Relaxed point defects in TlGeIBr2 (Cm)

Each is one defect in a periodic cell, named by the atoms that it adds and removes. Nearby atoms may have rearranged, and its site needn't be the most stable one. Unless it was free, the lattice is the bulk crystal's, which may come from another functional.

One Br vacancy (Br19Ge10I10Tl10, charge +1), loosely relaxed in r2SCAN+rVV10:
49
Lattice="8.0904 7.6516 6.2086 8.0904 -7.6516 6.2086 3.5729 3.8258 -11.8019" pbc="T T T"
I 7.059 3.909 -6.657
Tl 7.482 -0.141 -5.646
Tl 11.409 3.715 -5.626
Br 9.101 5.689 -3.733
Br 12.893 9.606 -3.66
Br 9.227 -2.092 -3.607
Ge 3.416 0.082 -3.475
Br 13.124 1.775 -3.508
Br 5.164 1.916 -3.543
Ge 7.364 3.92 -3.501
Br 13.08 5.756 -3.496
Ge 11.279 0.075 -3.354
Br 9.331 1.713 -3.429
Ge 11.317 7.688 -3.287
I 2.96 0.248 -0.76
I 7.535 3.958 -0.685
I 11.428 -0.218 -0.568
I 11.291 7.737 -0.513
I 15.187 3.916 -0.414
Tl 7.746 -0.117 0.113
Tl 18.929 3.318 0.13
Tl 11.575 -3.854 0.439
Tl 15.253 -0.116 0.449
Tl 11.434 4.055 0.505
Br 5.341 1.9 1.983
Br 5.186 -1.754 2.096
Br 9.215 -5.679 2.309
Ge 3.558 0.123 2.265
Br 9.376 1.867 2.292
Br 9.313 -1.944 2.399
Ge 7.561 -3.791 2.528
Br 13.18 1.934 2.46
Ge 7.506 3.852 2.489
Br 9.238 5.747 2.535
Ge 11.45 0.114 2.636
Br 17.063 1.821 2.576
Br 13.386 -1.986 2.653
Br 13.216 5.822 2.679
Ge 15.472 3.822 2.803
I 7.261 3.671 5.229
I 7.406 -3.835 5.299
I 11.38 0.079 5.418
I 15.343 3.858 5.561
Tl 12.176 -3.584 5.764
Tl 11.64 3.77 6.226
Tl 15.698 -0.04 6.423
Br 13.514 -1.888 8.41
Br 13.397 1.921 8.39
Ge 11.694 0.069 8.615

One I vacancy (Br20Ge10I9Tl10, charge +1), relaxed in r2SCAN+rVV10:
49
Lattice="8.0904 7.6516 6.2086 8.0904 -7.6516 6.2086 3.5729 3.8258 -11.8019" pbc="T T T"
Tl 7.513 -0.277 -5.907
Br 5.176 1.905 -4.404
Ge 3.527 0.067 -3.953
Br 9.062 5.656 -3.858
Br 9.084 1.982 -3.849
Br 9.127 -1.948 -3.579
Br 13.072 5.741 -3.544
Br 13.068 1.891 -3.404
Ge 7.399 3.826 -3.405
Ge 11.352 7.607 -3.434
Br 13.061 9.474 -3.363
Br 13 -1.885 -3.26
Ge 11.297 0.022 -3.283
I 3.411 0.168 -0.774
I 7.262 -3.763 -0.618
I 7.398 3.844 -0.639
I 10.952 7.412 -0.563
I 11.029 0.163 -0.518
I 15.205 3.828 -0.388
Tl 10.955 -3.708 0.213
Tl 7.538 0.037 0.313
Tl 15.457 0.29 0.393
Tl 11.418 3.761 0.407
Tl 19.406 3.826 0.691
Ge 3.589 0.032 1.977
Br 13.243 -1.918 2.131
Br 5.271 -1.867 2.181
Br 5.302 1.864 2.297
Br 13.303 5.843 2.32
Br 9.269 -5.695 2.354
Br 9.274 -1.917 2.437
Br 9.319 1.93 2.53
Br 13.287 1.87 2.497
Br 9.337 5.705 2.492
Ge 7.552 -3.833 2.562
Ge 11.603 -0.059 2.607
Ge 7.658 3.834 2.558
Br 17.203 1.954 2.671
Ge 15.487 3.822 2.816
I 7.561 -3.873 5.345
I 11.61 -0.147 5.431
I 7.443 3.919 5.363
Tl 7.978 -0.088 6.11
Tl 11.686 3.694 6.334
Tl 11.56 -3.781 6.423
Tl 15.541 -0.068 6.515
Br 13.436 -1.933 8.538
Br 13.434 1.897 8.502
Ge 11.751 -0.044 8.627

One Tl vacancy (Br20Ge10I10Tl9, charge -1), relaxed in r2SCAN+rVV10:
49
Lattice="8.0904 7.6516 6.2086 8.0904 -7.6516 6.2086 3.5729 3.8258 -11.8019" pbc="T T T"
I 7.077 3.862 -6.651
Tl 7.46 -0.05 -5.758
Tl 11.285 3.848 -5.677
Br 5.166 1.88 -3.859
Ge 3.454 -0.009 -3.567
Br 9.085 1.951 -3.621
Br 9.102 5.702 -3.597
Br 9.051 -1.894 -3.538
Br 13.157 -1.819 -3.511
Br 13.026 1.922 -3.529
Ge 7.384 3.833 -3.465
Br 13.007 5.732 -3.476
Br 13.149 9.483 -3.474
Ge 11.382 -0.038 -3.376
Ge 11.371 7.709 -3.338
I 3.622 0.02 -0.792
I 7.241 3.883 -0.683
I 11.227 0.028 -0.586
I 11.176 7.674 -0.55
I 15.092 3.833 -0.451
Tl 7.439 -0.069 0.119
Tl 11.506 -3.83 0.311
Tl 11.487 3.8 0.286
Tl 15.513 0.015 0.485
Br 5.338 -1.889 2.229
Br 9.278 -1.94 2.246
Br 5.374 1.881 2.206
Br 9.246 1.913 2.208
Br 9.308 -5.679 2.343
Br 13.217 -1.871 2.429
Ge 3.609 0.004 2.366
Br 13.187 1.917 2.437
Br 9.316 5.673 2.416
Br 13.219 5.756 2.353
Ge 7.565 -3.819 2.509
Ge 7.56 3.798 2.515
Ge 11.498 0.021 2.592
Br 17.104 1.865 2.672
Ge 15.503 3.83 2.743
I 7.45 -3.681 5.27
I 7.453 3.642 5.283
I 11.35 0.044 5.379
I 15.261 3.847 5.527
Tl 11.656 -3.908 6.321
Tl 11.655 3.823 6.339
Tl 15.711 -0.042 6.516
Br 13.393 -1.917 8.428
Br 13.407 1.893 8.428
Ge 11.693 -0.009 8.588

One Ge vacancy (Br20Ge9I10Tl10, charge -2), relaxed in r2SCAN+rVV10:
49
Lattice="8.0904 7.6516 6.2086 8.0904 -7.6516 6.2086 3.5729 3.8258 -11.8019" pbc="T T T"
Br 5.03 1.967 -9.663
I 7.238 3.863 -6.495
Tl 7.538 7.445 -5.77
Tl 7.304 0.099 -5.692
Tl 11.187 3.842 -5.583
Br 9.075 -1.951 -3.702
Br 5.183 1.898 -3.668
Ge 3.244 -0.003 -3.591
Br 9.082 1.922 -3.574
Br 13.043 1.857 -3.553
Ge 7.335 3.807 -3.644
Br 13.125 -1.961 -3.504
Br 9.113 5.747 -3.483
Br 13.038 5.781 -3.545
Ge 11.402 -0.117 -3.379
Ge 11.364 7.756 -3.442
I 3.327 -0.012 -0.758
I 11.241 -0.055 -0.602
I 7.246 3.819 -0.54
I 15.08 3.901 -0.515
I 11.281 7.714 -0.539
Tl 3.769 3.56 0.153
Tl 7.299 0.043 0.292
Tl 11.671 -3.924 0.367
Tl 11.461 3.916 0.403
Tl 19.578 3.765 0.578
Br 5.411 -1.893 2.243
Br 9.235 -1.921 2.227
Br 5.412 1.89 2.307
Br 9.234 1.914 2.255
Br 9.377 -5.717 2.376
Ge 7.35 -3.661 2.428
Br 13.199 1.88 2.4
Ge 7.34 3.678 2.383
Br 9.367 5.718 2.393
Br 13.261 5.744 2.438
Br 13.19 -1.889 2.518
Br 17.188 1.941 2.515
Ge 11.449 0.002 2.579
Ge 15.398 3.848 2.652
I 7.362 -3.753 5.222
I 11.269 0.034 5.346
I 7.466 3.795 5.353
I 15.32 3.81 5.444
Tl 11.739 4.116 6.368
Tl 15.871 -0.018 6.499
Br 13.436 1.848 8.331
Br 13.407 -1.87 8.433
Ge 11.652 0.016 8.502

One interstitial Br atom (Br21Ge10I10Tl10, charge +1), loosely relaxed in r2SCAN+rVV10:
51
Lattice="8.0904 7.6516 6.2086 8.0904 -7.6516 6.2086 3.5729 3.8258 -11.8019" pbc="T T T"
I 7.226 3.794 -6.642
Tl 7.304 -0.162 -5.942
Tl 11.249 3.994 -5.857
Br 9.135 -1.842 -3.671
Br 8.775 1.862 -3.65
Br 9.1 5.719 -3.672
Br 5.036 2.015 -3.588
Br 13.127 9.462 -3.564
Ge 3.424 0.009 -3.549
Ge 7.239 4.022 -3.486
Br 13.091 5.844 -3.538
Br 13.498 -0.294 -3.295
Ge 10.744 0.282 -3.324
Br 12.768 2.393 -3.332
Ge 11.358 7.658 -3.292
Br 12.856 -2.681 -3.238
I 3.286 -0.069 -0.777
I 7.435 -3.861 -0.696
I 7.348 3.966 -0.713
I 10.931 0.164 -0.587
Tl 3.946 3.547 -0.622
I 15.306 3.889 -0.469
I 11.292 7.734 -0.524
Tl 7.51 -0.113 0.122
Tl 11.39 -3.893 0.397
Tl 15.436 0.093 0.391
Tl 11.512 3.911 0.362
Br 5.316 1.883 2.047
Br 5.55 -1.973 2.166
Br 9.401 -1.926 2.332
Br 13.234 -1.795 2.402
Ge 3.787 -0.13 2.386
Br 9.209 1.928 2.391
Br 13.261 2.002 2.438
Br 9.28 5.716 2.408
Br 9.35 -5.759 2.486
Br 17.211 1.983 2.518
Ge 7.511 3.832 2.484
Br 13.34 5.842 2.454
Ge 7.632 -3.826 2.579
Ge 11.46 0.083 2.652
Ge 15.442 3.799 2.757
I 7.297 3.846 5.246
I 7.495 -3.694 5.312
I 11.364 0.09 5.372
Tl 11.932 3.741 6.194
Tl 15.726 0.005 6.478
Br 13.305 -1.958 8.288
Br 13.586 1.875 8.386
Ge 11.761 0.023 8.558
Tl 15.722 -0.261 12.046

One interstitial Br atom (Br21Ge10I10Tl10, charge -1), relaxed in r2SCAN+rVV10:
51
Lattice="8.0904 7.6516 6.2086 8.0904 -7.6516 6.2086 3.5729 3.8258 -11.8019" pbc="T T T"
Br 7.099 0.083 -8.123
I 7.224 3.954 -6.639
Tl 11.28 3.735 -5.792
Tl 7.419 -0.02 -5.218
Br 5.066 1.915 -3.685
Br 12.776 5.613 -3.69
Br 12.741 9.709 -3.674
Ge 3.356 -0.009 -3.586
Br 13.098 1.882 -3.581
Br 13.091 -1.873 -3.541
Br 9.336 2.188 -3.46
Ge 7.391 3.866 -3.461
Br 8.88 5.887 -3.514
Br 9.344 -2.152 -3.404
Ge 11.398 0.006 -3.363
Ge 11.24 7.65 -3.422
I 3.127 0.066 -0.843
I 7.148 3.846 -0.7
I 11.411 0.086 -0.56
I 11.242 7.641 -0.61
I 15.254 3.797 -0.401
Tl 7.841 -0.002 -0.007
Tl 11.508 -3.929 0.25
Tl 15.301 0.006 0.334
Tl 11.611 3.817 0.396
Tl 19.302 3.912 0.424
Br 5.801 -1.448 2.018
Br 5.149 2.033 2.07
Br 9.334 -5.664 2.224
Br 9.381 -2.014 2.228
Br 9.218 1.918 2.296
Br 9.193 5.719 2.299
Br 13.185 -1.918 2.433
Ge 3.73 -0.011 2.383
Ge 7.573 -3.845 2.47
Ge 7.488 3.816 2.465
Ge 11.494 -0.013 2.635
Br 17.014 1.814 2.615
Br 13.228 1.882 2.558
Br 13.144 5.723 2.604
Ge 15.499 3.802 2.802
I 7.245 3.819 5.225
I 7.535 -3.83 5.282
I 11.314 -0.07 5.378
I 15.36 3.805 5.551
Tl 11.484 -3.839 6.087
Tl 15.816 -0.149 6.088
Tl 11.676 3.858 6.951
Br 13.859 1.467 8.263
Br 13.234 -2.04 8.357
Ge 11.806 0.015 8.601

One interstitial I atom (Br20Ge10I11Tl10, charge +1), relaxed in r2SCAN+rVV10:
51
Lattice="8.0904 7.6516 6.2086 8.0904 -7.6516 6.2086 3.5729 3.8258 -11.8019" pbc="T T T"
I 6.025 2.651 -6.901
I 8.03 4.624 -6.741
Tl 7.535 -0.361 -5.735
Tl 11.475 3.678 -5.605
Br 13.029 9.385 -4.232
Ge 3.495 0.142 -3.66
Br 9.124 2.015 -3.601
Br 13.104 5.755 -3.592
Ge 11.397 7.633 -3.581
Br 9.15 -1.898 -3.36
Br 13.028 -1.912 -3.447
Br 13.149 1.848 -3.448
Ge 7.506 3.963 -3.414
Ge 11.406 0.019 -3.251
Br 4.912 2.134 -3.266
Br 9.139 5.841 -3.18
I 2.991 -0.025 -0.902
I 7.241 3.968 -0.662
I 11.866 8.163 -0.642
I 11.349 0.107 -0.452
I 15.143 3.852 -0.319
Tl 7.747 -0.208 0.01
Tl 11.066 -3.663 0.525
Tl 11.479 3.754 0.522
Tl 19.214 4.104 0.514
Tl 15.294 0.316 0.599
Br 5.393 1.748 1.483
Br 5.306 -1.9 1.919
Ge 3.652 -0.001 1.86
Br 9.269 1.903 2.278
Br 9.151 -5.791 2.399
Br 13.275 -1.821 2.409
Ge 7.558 3.763 2.436
Br 9.246 -1.903 2.55
Br 9.252 5.632 2.458
Ge 7.522 -3.86 2.571
Br 17.286 2.034 2.59
Br 13.355 5.947 2.576
Ge 11.552 0.005 2.692
Br 13.189 2.002 2.703
Ge 15.544 3.849 2.86
I 7.097 3.392 5.253
I 7.429 -3.793 5.373
I 11.532 -0.091 5.495
I 15.493 3.736 5.63
Tl 11.685 -3.762 5.99
Tl 11.828 3.598 6.077
Tl 15.312 -0.177 6.516
Br 13.422 1.877 8.522
Br 13.365 -1.972 8.551
Ge 11.698 -0.047 8.685

One interstitial Tl atom (Br20Ge10I10Tl11, charge +1), relaxed in r2SCAN+rVV10:
51
Lattice="8.0904 7.6516 6.2086 8.0904 -7.6516 6.2086 3.5729 3.8258 -11.8019" pbc="T T T"
I 7.262 3.4 -6.688
Tl 11.239 -3.528 -5.669
Tl 10.985 3.734 -5.724
Tl 7.257 -0.029 -4.912
Br 13.071 5.831 -3.851
Br 9.041 5.742 -3.693
Br 13.012 1.961 -3.641
Br 12.909 9.641 -3.577
Br 5.063 1.951 -3.523
Ge 3.335 0.022 -3.441
Ge 7.342 3.866 -3.412
Ge 11.306 7.655 -3.417
Br 9.215 -1.992 -3.313
Br 13.106 -1.808 -3.327
Ge 11.378 0.049 -3.293
Br 9.123 2.008 -3.336
Tl 15.032 7.654 -2.079
I 3.032 0.307 -0.745
I 7.221 4.013 -0.635
I 11.474 7.562 -0.567
I 11.299 0.308 -0.541
I 15.03 4.217 -0.465
Tl 7.781 0.249 0.126
Tl 15.495 0.012 0.223
Tl 11.501 -4.065 0.265
Tl 11.506 3.923 0.479
Br 5.279 -1.927 1.647
Br 13.259 -1.912 2.125
Br 9.255 -1.902 2.266
Ge 3.673 -0.035 2.297
Br 5.448 1.772 2.26
Br 17.169 1.958 2.27
Br 9.278 -5.676 2.377
Br 9.371 2.012 2.44
Ge 7.541 -3.786 2.452
Ge 11.556 -0.092 2.549
Br 13.294 1.864 2.523
Ge 7.571 3.825 2.55
Br 9.248 5.755 2.487
Ge 15.524 3.806 2.724
Br 13.128 5.714 2.97
I 7.135 -3.755 5.235
I 11.562 -0.276 5.336
Tl 12.078 3.306 5.302
I 7.345 3.763 5.282
I 15.579 3.501 5.475
Tl 11.761 -3.833 6.361
Tl 15.706 -0.058 6.441
Br 13.472 1.795 8.173
Ge 11.668 -0.049 8.554
Br 13.33 -1.947 8.675

One interstitial Ge atom (Br20Ge11I10Tl10, charge +2), relaxed in r2SCAN+rVV10:
51
Lattice="8.0904 7.6516 6.2086 8.0904 -7.6516 6.2086 3.5729 3.8258 -11.8019" pbc="T T T"
I 7.054 3.929 -6.574
Tl 8.124 0.637 -6.325
Tl 11.399 3.758 -5.666
Br 9.113 -1.965 -3.943
Br 5.03 1.997 -3.777
Br 9.174 1.978 -3.649
Br 9.117 5.682 -3.592
Ge 3.395 0.145 -3.548
Br 13.061 1.84 -3.486
Br 13.039 -1.959 -3.447
Ge 11.322 -0.047 -3.368
Ge 7.404 3.83 -3.419
Ge 11.25 7.71 -3.45
Br 13.048 5.76 -3.301
Br 13.028 9.501 -3.292
I 3.521 -0.121 -0.757
I 7.195 -3.603 -0.73
I 11.051 -0.054 -0.592
I 7.275 3.755 -0.605
I 14.809 3.728 -0.529
Ge 13.718 6.329 -0.53
I 11.061 7.392 -0.541
Tl 10.856 3.407 0.107
Tl 7.355 -0.034 0.227
Tl 11.519 -3.609 0.281
Tl 15.492 -0.108 0.453
Tl 19.532 3.727 0.607
Br 13.343 5.895 2.031
Br 9.282 -5.788 2.19
Br 9.326 -1.967 2.289
Br 5.293 1.885 2.317
Br 13.116 1.995 2.339
Ge 7.642 -3.823 2.407
Ge 3.619 0.011 2.427
Br 9.174 1.814 2.401
Br 9.33 5.603 2.394
Br 5.349 -1.935 2.456
Br 13.321 -1.792 2.465
Ge 11.572 0.062 2.614
Br 17.187 1.934 2.599
Ge 7.59 3.792 2.56
Ge 15.498 3.884 2.708
I 7.775 -3.807 5.232
I 11.499 0.161 5.427
I 7.569 3.78 5.393
Tl 11.615 -3.949 6.373
Tl 11.76 3.826 6.37
Tl 15.409 -0.182 6.548
Ge 11.696 -0.031 8.413
Br 13.386 -1.918 8.527
Br 13.392 1.877 8.63

Tl in place of one Ge atom (Br20Ge9I10Tl11, charge +1), relaxed in r2SCAN+rVV10:
50
Lattice="8.0904 7.6516 6.2086 8.0904 -7.6516 6.2086 3.5729 3.8258 -11.8019" pbc="T T T"
I 6.985 3.866 -6.486
Tl 7.278 -0.005 -5.716
Tl 11.3 3.812 -5.59
Br 5.102 1.845 -3.814
Br 9.082 -1.906 -3.602
Ge 3.34 -0.002 -3.574
Br 9.097 1.886 -3.557
Br 13.03 -1.914 -3.541
Br 9.117 5.777 -3.529
Br 13.041 9.58 -3.512
Br 13.039 1.942 -3.441
Ge 7.443 3.846 -3.402
Br 13.048 5.707 -3.436
Ge 11.386 7.619 -3.369
Ge 11.356 0.033 -3.302
I 3.283 0.052 -0.834
I 7.199 3.845 -0.66
I 11.201 -0.014 -0.579
I 11.137 7.713 -0.633
I 15.208 3.854 -0.439
Tl 7.594 -0.009 0.135
Tl 11.468 -3.846 0.289
Tl 11.508 3.844 0.274
Tl 15.368 -0.018 0.494
Tl 19.28 3.851 0.545
Br 5.477 -2.049 2.142
Br 5.481 2.032 2.138
Br 9.296 -5.693 2.224
Br 9.297 5.674 2.248
Br 9.304 -1.993 2.297
Br 9.297 1.994 2.262
Tl 3.611 -0.005 2.418
Br 13.226 1.869 2.447
Br 13.202 5.796 2.397
Br 13.207 -1.869 2.49
Br 17.176 1.913 2.535
Ge 7.555 -3.807 2.554
Ge 7.557 3.8 2.593
Ge 11.504 0.004 2.701
Ge 15.484 3.816 2.753
I 7.496 -3.821 5.266
I 7.497 3.793 5.315
I 11.394 0.026 5.44
I 15.339 3.785 5.489
Tl 11.727 -3.758 6.23
Tl 11.77 3.721 6.245
Tl 15.64 -0.02 6.302
Br 13.482 -1.872 8.427
Br 13.499 1.854 8.42
Ge 11.779 -0.01 8.636

Ge in place of one Tl atom (Br20Ge11I10Tl9, charge +1), relaxed in r2SCAN+rVV10:
50
Lattice="8.0904 7.6516 6.2086 8.0904 -7.6516 6.2086 3.5729 3.8258 -11.8019" pbc="T T T"
I 7.281 3.798 -6.582
Tl 7.237 -0.004 -5.669
Tl 11.192 3.576 -5.72
Br 12.956 5.738 -3.709
Br 12.871 -2.115 -3.638
Br 13.042 1.783 -3.566
Br 5.164 1.906 -3.579
Br 9.127 5.777 -3.643
Br 9.101 1.928 -3.52
Ge 11.199 7.508 -3.506
Br 13.09 9.619 -3.504
Br 8.91 -1.793 -3.442
Ge 11.166 0.017 -3.401
Ge 7.3 3.799 -3.434
I 3.098 -0.111 -0.802
I 7.248 3.907 -0.663
I 11.276 -0.013 -0.59
I 11.428 7.753 -0.591
I 15.047 3.89 -0.411
Tl 7.754 -0.023 0.122
Ge 0.575 -0.233 0.344
Tl 11.495 3.709 0.273
Tl 11.46 -3.908 0.413
Tl 15.493 0.179 0.505
Br 5.393 -1.828 2.055
Br 9.315 5.762 2.126
Br 5.37 2 2.181
Br 9.304 -1.975 2.346
Ge 11.412 7.593 2.329
Br 9.224 -5.733 2.352
Br 13.28 -1.893 2.396
Br 9.268 1.94 2.405
Ge 7.535 -3.821 2.516
Ge 3.779 0.053 2.468
Br 13.203 1.899 2.518
Ge 7.601 3.852 2.495
Br 13.091 5.718 2.489
Ge 11.535 -0.027 2.613
Br 17.2 2.014 2.646
Ge 15.47 3.835 2.767
I 7.306 -3.771 5.287
I 7.53 4.155 5.292
I 11.453 -0.051 5.389
I 15.321 3.79 5.557
Tl 11.831 3.669 6.075
Tl 11.815 -3.559 6.163
Tl 15.419 0.139 6.43
Br 13.32 1.934 8.431
Br 13.41 -1.846 8.464
Ge 11.652 -0.005 8.639
